Relaxed crystal structures

Ti5Bi4 (I4/m), relaxed in r2SCAN+rVV10:
{"group": "I4/m", "cell": {"a": 10.474, "c": 3.855}, "sites": [["Ti", "2a", 0, 0, 0], ["Ti", "8h", 0.3166, 0.3855, 0], ["Bi", "8h", 0.062, 0.2837, 0]]}

HfBi (Cmcm), relaxed in r2SCAN+rVV10:
{"group": "Cmcm", "cell": {"a": 3.797, "b": 10.753, "c": 14.268}, "sites": [["Hf", "4c", 0, 0.1008, 0.25], ["Hf", "8f", 0, 0.4285, 0.1101], ["Bi", "4c", 0, 0.8167, 0.25], ["Bi", "8f", 0, 0.1413, 0.0501]]}
